Relaxed structures from a DFT study of these cases:
- a 2-atom W cluster on bare ZrN(100)
- a single W adatom on bare ZrN(100)
- a 3-atom W cluster on bare ZrN(100)
- a 4-atom W cluster on bare ZrN(100)
- a 5-atom W cluster on bare ZrN(100)
- a 6-atom W cluster on bare ZrN(100)

They can include metastable forms and reference structures, such as a clean host or a free molecule. Learned potentials proposed many of the starting structures, and made any amorphous part.

A slab (N52W3Zr52), relaxed in PBEsol with the first 52 atoms held:
107
Lattice="11.6696 0 0 0 11.6696 0 0 0 25.4" pbc="T T F"
N 0 0 2
Zr 2.244 0.449 2
N 4.488 0.898 2
Zr 6.732 1.346 2
N 8.977 1.795 2
Zr 11.221 2.244 2
N 1.795 2.693 2
Zr 4.04 3.142 2
N 6.284 3.591 2
Zr 8.528 4.04 2
N 10.772 4.488 2
Zr 1.346 4.937 2
N 3.591 5.386 2
Zr 5.835 5.835 2
N 8.079 6.284 2
Zr 10.323 6.732 2
N 0.898 7.181 2
Zr 3.142 7.63 2
N 5.386 8.079 2
Zr 7.63 8.528 2
N 9.874 8.977 2
Zr 0.449 9.425 2
N 2.693 9.874 2
Zr 4.937 10.323 2
N 7.181 10.772 2
Zr 9.425 11.221 2
Zr 0 0 4.289
N 2.244 0.449 4.289
Zr 4.488 0.898 4.289
N 6.732 1.346 4.289
Zr 8.977 1.795 4.289
N 11.221 2.244 4.289
Zr 1.795 2.693 4.289
N 4.04 3.142 4.289
Zr 6.284 3.591 4.289
N 8.528 4.04 4.289
Zr 10.772 4.488 4.289
N 1.346 4.937 4.289
Zr 3.591 5.386 4.289
N 5.835 5.835 4.289
Zr 8.079 6.284 4.289
N 10.323 6.732 4.289
Zr 0.898 7.181 4.289
N 3.142 7.63 4.289
Zr 5.386 8.079 4.289
N 7.63 8.528 4.289
Zr 9.874 8.977 4.289
N 0.449 9.425 4.289
Zr 2.693 9.874 4.289
N 4.937 10.323 4.289
Zr 7.181 10.772 4.289
N 9.425 11.221 4.289
Zr 2.245 0.466 6.549
Zr 6.734 1.331 6.508
N 6.283 3.576 6.524
Zr 10.31 6.734 6.539
Zr 3.159 7.626 6.548
Zr 7.621 8.509 6.546
Zr 0.454 9.443 6.543
Zr 9.432 11.235 6.548
N 0.006 0.012 6.577
N 4.488 0.89 6.606
N 8.98 1.798 6.603
Zr 11.226 2.254 6.562
N 1.79 2.703 6.619
Zr 4.027 3.156 6.616
Zr 8.53 4.053 6.616
N 10.772 4.499 6.616
Zr 1.339 4.937 6.552
N 3.578 5.393 6.602
Zr 5.834 5.838 6.598
N 8.083 6.287 6.602
N 0.893 7.191 6.585
N 5.388 8.075 6.598
N 9.875 8.985 6.578
N 2.691 9.88 6.58
Zr 4.934 10.305 6.568
N 7.186 10.762 6.579
Zr 0.01 0.008 8.73
Zr 6.319 3.394 8.745
N 5.83 5.837 8.749
Zr 0.869 7.227 8.722
Zr 9.889 9.022 8.723
Zr 2.679 9.887 8.731
Zr 7.19 10.77 8.726
Zr 4.487 0.831 8.8
N 6.756 1.247 8.76
Zr 9.004 1.746 8.798
Zr 1.759 2.688 8.811
N 4.046 3.167 8.806
N 8.505 4.056 8.809
Zr 10.798 4.511 8.806
N 1.296 4.984 8.85
N 10.345 6.798 8.831
N 3.116 7.659 8.848
Zr 5.369 8.149 8.792
N 7.649 8.546 8.845
N 2.229 0.45 8.861
N 11.233 2.251 8.88
Zr 3.478 5.438 8.863
Zr 8.16 6.367 8.862
N 0.449 9.45 8.873
N 4.934 10.321 8.916
N 9.434 11.222 8.889
W 4.436 3.485 10.711
W 8.02 4.207 10.713
W 5.911 5.42 10.677

A slab (N52W4Zr52, net moment 4.2 μB), relaxed in r2SCAN+rVV10 with the first 52 atoms held:
108
Lattice="11.6696 0 0 0 11.6696 0 0 0 25.4" pbc="T T F"
N 0 0 2
Zr 2.244 0.449 2
N 4.488 0.898 2
Zr 6.732 1.346 2
N 8.977 1.795 2
Zr 11.221 2.244 2
N 1.795 2.693 2
Zr 4.04 3.142 2
N 6.284 3.591 2
Zr 8.528 4.04 2
N 10.772 4.488 2
Zr 1.346 4.937 2
N 3.591 5.386 2
Zr 5.835 5.835 2
N 8.079 6.284 2
Zr 10.323 6.732 2
N 0.898 7.181 2
Zr 3.142 7.63 2
N 5.386 8.079 2
Zr 7.63 8.528 2
N 9.874 8.977 2
Zr 0.449 9.425 2
N 2.693 9.874 2
Zr 4.937 10.323 2
N 7.181 10.772 2
Zr 9.425 11.221 2
Zr 0 0 4.289
N 2.244 0.449 4.289
Zr 4.488 0.898 4.289
N 6.732 1.346 4.289
Zr 8.977 1.795 4.289
N 11.221 2.244 4.289
Zr 1.795 2.693 4.289
N 4.04 3.142 4.289
Zr 6.284 3.591 4.289
N 8.528 4.04 4.289
Zr 10.772 4.488 4.289
N 1.346 4.937 4.289
Zr 3.591 5.386 4.289
N 5.835 5.835 4.289
Zr 8.079 6.284 4.289
N 10.323 6.732 4.289
Zr 0.898 7.181 4.289
N 3.142 7.63 4.289
Zr 5.386 8.079 4.289
N 7.63 8.528 4.289
Zr 9.874 8.977 4.289
N 0.449 9.425 4.289
Zr 2.693 9.874 4.289
N 4.937 10.323 4.289
Zr 7.181 10.772 4.289
N 9.425 11.221 4.289
N 4.488 0.898 6.478
Zr 2.218 0.444 6.587
Zr 6.759 1.352 6.587
N 8.984 1.799 6.641
Zr 11.213 2.241 6.577
N 1.789 2.692 6.637
Zr 4.036 3.164 6.601
N 6.284 3.598 6.637
Zr 8.52 4.035 6.562
N 10.769 4.489 6.612
Zr 1.356 4.928 6.572
N 3.59 5.389 6.648
Zr 5.828 5.841 6.587
N 8.079 6.287 6.612
Zr 10.323 6.732 6.566
N 0.898 7.178 6.612
Zr 3.148 7.625 6.587
N 5.387 8.076 6.648
Zr 7.62 8.537 6.572
N 9.877 8.976 6.611
Zr 0.457 9.43 6.561
N 2.693 9.867 6.637
Zr 4.941 10.301 6.602
N 7.187 10.773 6.637
Zr 9.434 11.224 6.577
N 11.662 11.666 6.641
Zr 4.488 0.898 8.678
N 2.234 0.443 8.77
N 6.743 1.352 8.77
Zr 10.749 4.513 8.777
Zr 8.098 6.312 8.779
Zr 0.879 7.153 8.779
Zr 9.897 8.952 8.777
Zr 9.017 1.813 8.862
N 11.2 2.262 8.9
Zr 1.711 2.743 8.899
N 4.037 3.143 8.855
Zr 6.335 3.675 8.899
N 8.536 4.068 8.877
N 1.325 4.942 8.908
Zr 3.574 5.422 8.857
N 5.849 5.853 8.926
N 10.323 6.732 8.92
N 3.128 7.612 8.927
Zr 5.403 8.043 8.857
N 7.651 8.523 8.908
N 0.441 9.397 8.877
Zr 2.641 9.79 8.899
N 4.94 10.322 8.855
Zr 7.266 10.722 8.899
N 9.446 11.203 8.899
Zr 11.63 11.652 8.862
W 2.628 0.519 10.737
W 6.348 1.276 10.737
W 4.166 2.488 10.829
W 4.811 10.977 10.829

A slab (N52W4Zr52, net moment 4.1 μB), relaxed in r2SCAN+rVV10 with the first 52 atoms held:
108
Lattice="11.6696 0 0 0 11.6696 0 0 0 25.4" pbc="T T F"
N 0 0 2
Zr 2.244 0.449 2
N 4.488 0.898 2
Zr 6.732 1.346 2
N 8.977 1.795 2
Zr 11.221 2.244 2
N 1.795 2.693 2
Zr 4.04 3.142 2
N 6.284 3.591 2
Zr 8.528 4.04 2
N 10.772 4.488 2
Zr 1.346 4.937 2
N 3.591 5.386 2
Zr 5.835 5.835 2
N 8.079 6.284 2
Zr 10.323 6.732 2
N 0.898 7.181 2
Zr 3.142 7.63 2
N 5.386 8.079 2
Zr 7.63 8.528 2
N 9.874 8.977 2
Zr 0.449 9.425 2
N 2.693 9.874 2
Zr 4.937 10.323 2
N 7.181 10.772 2
Zr 9.425 11.221 2
Zr 0 0 4.289
N 2.244 0.449 4.289
Zr 4.488 0.898 4.289
N 6.732 1.346 4.289
Zr 8.977 1.795 4.289
N 11.221 2.244 4.289
Zr 1.795 2.693 4.289
N 4.04 3.142 4.289
Zr 6.284 3.591 4.289
N 8.528 4.04 4.289
Zr 10.772 4.488 4.289
N 1.346 4.937 4.289
Zr 3.591 5.386 4.289
N 5.835 5.835 4.289
Zr 8.079 6.284 4.289
N 10.323 6.732 4.289
Zr 0.898 7.181 4.289
N 3.142 7.63 4.289
Zr 5.386 8.079 4.289
N 7.63 8.528 4.289
Zr 9.874 8.977 4.289
N 0.449 9.425 4.289
Zr 2.693 9.874 4.289
N 4.937 10.323 4.289
Zr 7.181 10.772 4.289
N 9.425 11.221 4.289
N 8.976 1.795 6.477
N 0.008 0 6.641
Zr 2.252 0.454 6.58
N 4.483 0.895 6.645
Zr 6.708 1.342 6.593
Zr 11.245 2.249 6.593
N 1.801 2.696 6.646
Zr 4.031 3.137 6.58
N 6.276 3.591 6.641
Zr 8.523 4.064 6.593
N 10.772 4.496 6.641
Zr 1.339 4.931 6.565
N 3.588 5.385 6.611
Zr 5.841 5.827 6.566
N 8.076 6.289 6.646
Zr 10.319 6.741 6.58
N 0.897 7.184 6.611
Zr 3.142 7.63 6.568
N 5.387 8.076 6.611
Zr 7.635 8.52 6.58
N 9.877 8.971 6.645
Zr 0.443 9.433 6.565
N 2.696 9.875 6.611
Zr 4.944 10.329 6.565
N 7.181 10.764 6.641
Zr 9.43 11.196 6.593
Zr 8.977 1.795 8.676
N 6.729 1.342 8.8
N 11.224 2.249 8.8
N 8.523 4.043 8.8
Zr 3.565 5.409 8.778
Zr 0.92 7.207 8.778
Zr 5.363 8.053 8.778
Zr 2.719 9.852 8.778
N 9.43 11.217 8.8
N 2.263 0.434 8.912
Zr 4.452 0.881 8.861
Zr 1.832 2.71 8.861
N 4.021 3.157 8.912
Zr 6.199 3.641 8.909
Zr 10.822 4.573 8.909
N 1.351 4.961 8.891
N 5.811 5.84 8.891
Zr 8.062 6.321 8.861
N 10.338 6.751 8.912
N 3.142 7.63 8.924
N 7.615 8.509 8.912
Zr 9.891 8.94 8.861
N 0.473 9.421 8.891
N 4.932 10.299 8.891
Zr 7.131 10.687 8.909
Zr 0.085 11.619 8.909
W 9.331 0.056 10.768
W 7.237 1.442 10.769
W 10.716 2.15 10.769
W 8.623 3.535 10.768

A slab (N52W4Zr52, net moment 2.3 μB), relaxed in r2SCAN+rVV10 with the first 52 atoms held:
108
Lattice="11.6696 0 0 0 11.6696 0 0 0 25.4" pbc="T T F"
N 0 0 2
Zr 2.244 0.449 2
N 4.488 0.898 2
Zr 6.732 1.346 2
N 8.977 1.795 2
Zr 11.221 2.244 2
N 1.795 2.693 2
Zr 4.04 3.142 2
N 6.284 3.591 2
Zr 8.528 4.04 2
N 10.772 4.488 2
Zr 1.346 4.937 2
N 3.591 5.386 2
Zr 5.835 5.835 2
N 8.079 6.284 2
Zr 10.323 6.732 2
N 0.898 7.181 2
Zr 3.142 7.63 2
N 5.386 8.079 2
Zr 7.63 8.528 2
N 9.874 8.977 2
Zr 0.449 9.425 2
N 2.693 9.874 2
Zr 4.937 10.323 2
N 7.181 10.772 2
Zr 9.425 11.221 2
Zr 0 0 4.289
N 2.244 0.449 4.289
Zr 4.488 0.898 4.289
N 6.732 1.346 4.289
Zr 8.977 1.795 4.289
N 11.221 2.244 4.289
Zr 1.795 2.693 4.289
N 4.04 3.142 4.289
Zr 6.284 3.591 4.289
N 8.528 4.04 4.289
Zr 10.772 4.488 4.289
N 1.346 4.937 4.289
Zr 3.591 5.386 4.289
N 5.835 5.835 4.289
Zr 8.079 6.284 4.289
N 10.323 6.732 4.289
Zr 0.898 7.181 4.289
N 3.142 7.63 4.289
Zr 5.386 8.079 4.289
N 7.63 8.528 4.289
Zr 9.874 8.977 4.289
N 0.449 9.425 4.289
Zr 2.693 9.874 4.289
N 4.937 10.323 4.289
Zr 7.181 10.772 4.289
N 9.425 11.221 4.289
N 0 0.003 6.625
Zr 2.263 0.448 6.57
Zr 6.742 1.359 6.623
N 8.983 1.791 6.644
Zr 11.197 2.249 6.566
N 1.795 2.693 6.631
Zr 4.064 3.137 6.566
N 6.277 3.595 6.644
Zr 8.519 4.027 6.623
Zr 1.328 4.938 6.57
N 3.591 5.383 6.625
Zr 5.854 5.818 6.566
Zr 10.308 6.708 6.57
N 0.883 7.177 6.6
Zr 3.136 7.635 6.575
N 5.384 8.079 6.626
Zr 7.63 8.528 6.575
N 9.876 8.977 6.626
Zr 0.455 9.421 6.575
N 2.707 9.878 6.6
Zr 4.952 10.348 6.57
Zr 9.406 11.238 6.566
N 4.492 0.903 6.661
N 10.768 4.483 6.662
N 8.074 6.285 6.665
N 7.186 10.77 6.664
N 6.715 1.318 8.736
N 8.545 4.068 8.736
N 11.277 2.213 8.822
Zr 1.795 2.693 8.785
N 3.983 3.173 8.822
Zr 3.566 5.409 8.776
N 5.785 5.875 8.821
N 10.336 6.758 8.848
Zr 0.907 7.195 8.77
Zr 5.357 8.084 8.781
Zr 9.903 8.971 8.781
Zr 2.684 9.86 8.77
N 4.924 10.298 8.848
N 9.476 11.181 8.822
Zr 0.025 11.647 8.776
N 2.251 0.458 8.922
Zr 4.47 0.895 8.922
Zr 10.79 4.491 8.922
N 1.339 4.928 8.922
Zr 8.066 6.3 8.927
N 3.149 7.636 8.93
N 7.63 8.528 8.925
N 0.442 9.42 8.93
Zr 7.194 10.756 8.927
Zr 9.008 1.775 9.009
Zr 6.252 3.611 9.009
W 6.78 1.416 10.826
W 8.48 3.969 10.826
W 8.618 2.034 12.315
W 6.642 3.351 12.315

A slab (N52W4Zr52, net moment 1.7 μB), relaxed in r2SCAN+rVV10 with the first 52 atoms held:
108
Lattice="11.6696 0 0 0 11.6696 0 0 0 25.4" pbc="T T F"
N 0 0 2
Zr 2.244 0.449 2
N 4.488 0.898 2
Zr 6.732 1.346 2
N 8.977 1.795 2
Zr 11.221 2.244 2
N 1.795 2.693 2
Zr 4.04 3.142 2
N 6.284 3.591 2
Zr 8.528 4.04 2
N 10.772 4.488 2
Zr 1.346 4.937 2
N 3.591 5.386 2
Zr 5.835 5.835 2
N 8.079 6.284 2
Zr 10.323 6.732 2
N 0.898 7.181 2
Zr 3.142 7.63 2
N 5.386 8.079 2
Zr 7.63 8.528 2
N 9.874 8.977 2
Zr 0.449 9.425 2
N 2.693 9.874 2
Zr 4.937 10.323 2
N 7.181 10.772 2
Zr 9.425 11.221 2
Zr 0 0 4.289
N 2.244 0.449 4.289
Zr 4.488 0.898 4.289
N 6.732 1.346 4.289
Zr 8.977 1.795 4.289
N 11.221 2.244 4.289
Zr 1.795 2.693 4.289
N 4.04 3.142 4.289
Zr 6.284 3.591 4.289
N 8.528 4.04 4.289
Zr 10.772 4.488 4.289
N 1.346 4.937 4.289
Zr 3.591 5.386 4.289
N 5.835 5.835 4.289
Zr 8.079 6.284 4.289
N 10.323 6.732 4.289
Zr 0.898 7.181 4.289
N 3.142 7.63 4.289
Zr 5.386 8.079 4.289
N 7.63 8.528 4.289
Zr 9.874 8.977 4.289
N 0.449 9.425 4.289
Zr 2.693 9.874 4.289
N 4.937 10.323 4.289
Zr 7.181 10.772 4.289
N 9.425 11.221 4.289
N 8.979 1.795 6.534
Zr 11.227 2.246 6.533
N 11.666 0.002 6.648
Zr 2.252 0.444 6.58
N 4.487 0.898 6.635
Zr 6.714 1.342 6.62
N 1.799 2.696 6.617
Zr 4.059 3.136 6.566
N 6.289 3.588 6.635
Zr 8.522 4.033 6.628
N 10.764 4.487 6.646
Zr 1.337 4.946 6.572
N 3.591 5.382 6.607
Zr 5.84 5.817 6.577
N 8.078 6.282 6.649
Zr 10.321 6.734 6.577
N 0.89 7.186 6.603
Zr 3.133 7.63 6.572
N 5.384 8.077 6.613
Zr 7.631 8.537 6.582
Zr 0.44 9.425 6.575
N 2.691 9.87 6.609
Zr 4.943 10.337 6.569
N 7.179 10.771 6.632
Zr 9.414 11.222 6.629
N 9.87 8.982 6.651
N 6.662 1.331 8.793
Zr 9.085 1.815 8.809
N 11.303 2.264 8.759
Zr 1.791 2.709 8.777
Zr 3.562 5.404 8.775
Zr 8.067 6.315 8.833
Zr 0.903 7.188 8.779
Zr 5.355 8.048 8.778
Zr 9.891 8.95 8.834
Zr 2.686 9.85 8.78
N 2.232 0.448 8.945
Zr 4.405 0.878 8.861
N 4.016 3.16 8.863
Zr 6.225 3.652 8.914
N 8.535 4.068 8.89
Zr 10.81 4.515 8.863
N 1.345 4.938 8.929
N 5.806 5.843 8.911
N 10.325 6.742 8.906
N 3.128 7.632 8.926
N 7.612 8.502 8.917
N 0.448 9.416 8.901
N 4.913 10.294 8.868
Zr 7.14 10.687 8.914
N 9.436 11.192 8.89
Zr 0.051 11.664 8.866
W 6.914 1.379 10.82
W 9.101 0.31 10.973
W 8.524 3.209 10.974
W 8.378 1.674 12.887

A slab (N52W4Zr52, net moment 3.4 μB), relaxed in RPBE with the first 52 atoms held:
108
Lattice="11.6696 0 0 0 11.6696 0 0 0 25.4" pbc="T T F"
N 0 0 2
Zr 2.244 0.449 2
N 4.488 0.898 2
Zr 6.732 1.346 2
N 8.977 1.795 2
Zr 11.221 2.244 2
N 1.795 2.693 2
Zr 4.04 3.142 2
N 6.284 3.591 2
Zr 8.528 4.04 2
N 10.772 4.488 2
Zr 1.346 4.937 2
N 3.591 5.386 2
Zr 5.835 5.835 2
N 8.079 6.284 2
Zr 10.323 6.732 2
N 0.898 7.181 2
Zr 3.142 7.63 2
N 5.386 8.079 2
Zr 7.63 8.528 2
N 9.874 8.977 2
Zr 0.449 9.425 2
N 2.693 9.874 2
Zr 4.937 10.323 2
N 7.181 10.772 2
Zr 9.425 11.221 2
Zr 0 0 4.289
N 2.244 0.449 4.289
Zr 4.488 0.898 4.289
N 6.732 1.346 4.289
Zr 8.977 1.795 4.289
N 11.221 2.244 4.289
Zr 1.795 2.693 4.289
N 4.04 3.142 4.289
Zr 6.284 3.591 4.289
N 8.528 4.04 4.289
Zr 10.772 4.488 4.289
N 1.346 4.937 4.289
Zr 3.591 5.386 4.289
N 5.835 5.835 4.289
Zr 8.079 6.284 4.289
N 10.323 6.732 4.289
Zr 0.898 7.181 4.289
N 3.142 7.63 4.289
Zr 5.386 8.079 4.289
N 7.63 8.528 4.289
Zr 9.874 8.977 4.289
N 0.449 9.425 4.289
Zr 2.693 9.874 4.289
N 4.937 10.323 4.289
Zr 7.181 10.772 4.289
N 9.425 11.221 4.289
N 4.488 0.898 6.517
Zr 2.221 0.444 6.63
Zr 6.755 1.351 6.63
Zr 11.213 2.244 6.615
Zr 4.037 3.163 6.648
Zr 8.519 4.039 6.598
N 10.769 4.49 6.635
Zr 1.356 4.929 6.613
Zr 5.829 5.841 6.63
N 8.078 6.289 6.636
Zr 10.323 6.732 6.6
N 0.898 7.176 6.636
Zr 3.148 7.624 6.63
Zr 7.621 8.536 6.613
N 9.877 8.975 6.635
Zr 0.458 9.425 6.598
Zr 4.94 10.302 6.648
Zr 9.433 11.221 6.615
N 8.983 1.799 6.661
N 1.791 2.691 6.667
N 6.284 3.596 6.668
N 3.59 5.389 6.671
N 5.386 8.076 6.671
N 2.693 9.869 6.668
N 7.185 10.774 6.668
N 11.664 11.666 6.661
Zr 4.488 0.898 8.739
N 2.228 0.443 8.848
N 6.749 1.353 8.848
Zr 10.751 4.513 8.827
Zr 8.097 6.311 8.831
Zr 0.88 7.154 8.831
Zr 9.895 8.953 8.827
Zr 9.021 1.816 8.899
Zr 1.708 2.749 8.949
Zr 3.574 5.424 8.908
Zr 5.403 8.041 8.908
Zr 7.269 10.716 8.949
Zr 11.625 11.649 8.899
N 11.199 2.264 8.979
N 4.038 3.143 8.96
Zr 6.338 3.68 8.951
N 8.543 4.07 8.956
N 1.325 4.946 8.993
N 5.85 5.854 9.012
N 10.323 6.732 8.991
N 3.127 7.611 9.012
N 7.652 8.519 8.993
N 0.434 9.395 8.956
Zr 2.638 9.785 8.951
N 4.939 10.322 8.96
N 9.447 11.201 8.979
W 2.597 0.515 10.835
W 6.379 1.281 10.835
W 4.174 2.46 10.948
W 4.803 11.005 10.949

A slab (N52W4Zr52, net moment 1.7 μB), relaxed in PBEsol with the first 52 atoms held:
108
Lattice="11.6696 0 0 0 11.6696 0 0 0 25.4" pbc="T T F"
N 0 0 2
Zr 2.244 0.449 2
N 4.488 0.898 2
Zr 6.732 1.346 2
N 8.977 1.795 2
Zr 11.221 2.244 2
N 1.795 2.693 2
Zr 4.04 3.142 2
N 6.284 3.591 2
Zr 8.528 4.04 2
N 10.772 4.488 2
Zr 1.346 4.937 2
N 3.591 5.386 2
Zr 5.835 5.835 2
N 8.079 6.284 2
Zr 10.323 6.732 2
N 0.898 7.181 2
Zr 3.142 7.63 2
N 5.386 8.079 2
Zr 7.63 8.528 2
N 9.874 8.977 2
Zr 0.449 9.425 2
N 2.693 9.874 2
Zr 4.937 10.323 2
N 7.181 10.772 2
Zr 9.425 11.221 2
Zr 0 0 4.289
N 2.244 0.449 4.289
Zr 4.488 0.898 4.289
N 6.732 1.346 4.289
Zr 8.977 1.795 4.289
N 11.221 2.244 4.289
Zr 1.795 2.693 4.289
N 4.04 3.142 4.289
Zr 6.284 3.591 4.289
N 8.528 4.04 4.289
Zr 10.772 4.488 4.289
N 1.346 4.937 4.289
Zr 3.591 5.386 4.289
N 5.835 5.835 4.289
Zr 8.079 6.284 4.289
N 10.323 6.732 4.289
Zr 0.898 7.181 4.289
N 3.142 7.63 4.289
Zr 5.386 8.079 4.289
N 7.63 8.528 4.289
Zr 9.874 8.977 4.289
N 0.449 9.425 4.289
Zr 2.693 9.874 4.289
N 4.937 10.323 4.289
Zr 7.181 10.772 4.289
N 9.425 11.221 4.289
N 4.488 0.898 6.448
Zr 8.518 4.038 6.541
Zr 10.323 6.732 6.54
Zr 0.459 9.427 6.541
Zr 2.22 0.443 6.566
Zr 6.756 1.352 6.565
N 8.985 1.798 6.6
Zr 11.216 2.246 6.553
N 1.79 2.692 6.607
Zr 4.036 3.168 6.59
N 6.286 3.598 6.608
N 10.769 4.492 6.58
Zr 1.359 4.926 6.553
N 3.589 5.395 6.613
Zr 5.828 5.837 6.565
N 8.079 6.291 6.582
N 0.898 7.175 6.582
Zr 3.149 7.628 6.565
N 5.388 8.07 6.612
Zr 7.618 8.539 6.553
N 9.877 8.973 6.58
N 2.691 9.867 6.608
Zr 4.941 10.297 6.59
N 7.187 10.773 6.607
Zr 9.43 11.219 6.554
N 11.662 11.667 6.6
Zr 4.488 0.898 8.61
N 2.227 0.443 8.749
N 6.749 1.352 8.749
Zr 10.752 4.508 8.727
Zr 8.095 6.309 8.732
Zr 0.882 7.156 8.732
Zr 9.894 8.957 8.727
Zr 9.021 1.814 8.783
Zr 1.708 2.75 8.835
Zr 6.338 3.681 8.837
N 8.544 4.071 8.848
Zr 3.574 5.426 8.798
Zr 5.403 8.039 8.798
N 0.433 9.394 8.848
Zr 2.638 9.785 8.837
Zr 7.268 10.715 8.835
Zr 11.625 11.651 8.782
N 11.197 2.263 8.866
N 4.04 3.133 8.86
N 1.324 4.95 8.875
N 5.85 5.857 8.891
N 10.323 6.732 8.864
N 3.127 7.608 8.891
N 7.653 8.515 8.875
N 4.936 10.331 8.86
N 9.449 11.202 8.866
W 2.614 0.519 10.692
W 6.363 1.277 10.691
W 4.181 2.426 10.788
W 4.796 11.038 10.788

A slab (N52W4Zr52, net moment 1.3 μB), relaxed in RPBE with the first 52 atoms held:
108
Lattice="11.6696 0 0 0 11.6696 0 0 0 25.4" pbc="T T F"
N 0 0 2
Zr 2.244 0.449 2
N 4.488 0.898 2
Zr 6.732 1.346 2
N 8.977 1.795 2
Zr 11.221 2.244 2
N 1.795 2.693 2
Zr 4.04 3.142 2
N 6.284 3.591 2
Zr 8.528 4.04 2
N 10.772 4.488 2
Zr 1.346 4.937 2
N 3.591 5.386 2
Zr 5.835 5.835 2
N 8.079 6.284 2
Zr 10.323 6.732 2
N 0.898 7.181 2
Zr 3.142 7.63 2
N 5.386 8.079 2
Zr 7.63 8.528 2
N 9.874 8.977 2
Zr 0.449 9.425 2
N 2.693 9.874 2
Zr 4.937 10.323 2
N 7.181 10.772 2
Zr 9.425 11.221 2
Zr 0 0 4.289
N 2.244 0.449 4.289
Zr 4.488 0.898 4.289
N 6.732 1.346 4.289
Zr 8.977 1.795 4.289
N 11.221 2.244 4.289
Zr 1.795 2.693 4.289
N 4.04 3.142 4.289
Zr 6.284 3.591 4.289
N 8.528 4.04 4.289
Zr 10.772 4.488 4.289
N 1.346 4.937 4.289
Zr 3.591 5.386 4.289
N 5.835 5.835 4.289
Zr 8.079 6.284 4.289
N 10.323 6.732 4.289
Zr 0.898 7.181 4.289
N 3.142 7.63 4.289
Zr 5.386 8.079 4.289
N 7.63 8.528 4.289
Zr 9.874 8.977 4.289
N 0.449 9.425 4.289
Zr 2.693 9.874 4.289
N 4.937 10.323 4.289
Zr 7.181 10.772 4.289
N 9.425 11.221 4.289
N 0 0.003 6.646
Zr 2.26 0.448 6.609
Zr 11.201 2.249 6.607
Zr 4.06 3.137 6.607
Zr 1.331 4.938 6.609
N 3.591 5.383 6.646
Zr 5.851 5.819 6.607
Zr 10.311 6.713 6.61
N 0.887 7.179 6.628
Zr 3.138 7.633 6.612
Zr 7.63 8.528 6.612
Zr 0.452 9.423 6.612
N 2.704 9.876 6.628
Zr 4.949 10.342 6.61
Zr 9.409 11.237 6.607
N 4.491 0.901 6.69
Zr 6.739 1.356 6.672
N 8.98 1.793 6.68
N 1.795 2.693 6.657
N 6.28 3.593 6.68
Zr 8.521 4.03 6.672
N 10.769 4.485 6.69
N 8.075 6.285 6.693
N 5.385 8.077 6.65
N 9.875 8.979 6.65
N 7.185 10.77 6.692
N 6.713 1.318 8.81
Zr 1.795 2.693 8.838
N 8.547 4.068 8.81
Zr 3.566 5.406 8.826
Zr 0.905 7.195 8.825
Zr 5.358 8.081 8.833
Zr 9.902 8.974 8.833
Zr 2.686 9.86 8.825
Zr 0.024 11.649 8.826
N 11.271 2.215 8.915
N 3.99 3.171 8.915
N 5.79 5.869 8.912
N 10.342 6.765 8.923
N 4.919 10.291 8.923
N 9.47 11.187 8.913
N 2.248 0.453 9.005
Zr 4.463 0.884 8.972
Zr 10.797 4.502 8.972
N 1.343 4.933 9.005
Zr 8.075 6.31 8.977
N 3.146 7.635 9.005
N 7.63 8.528 9.009
N 0.445 9.421 9.005
Zr 7.186 10.746 8.977
Zr 9.011 1.774 9.064
Zr 6.25 3.612 9.064
W 6.774 1.408 10.918
W 8.487 3.977 10.918
W 8.62 2.031 12.449
W 6.641 3.353 12.449
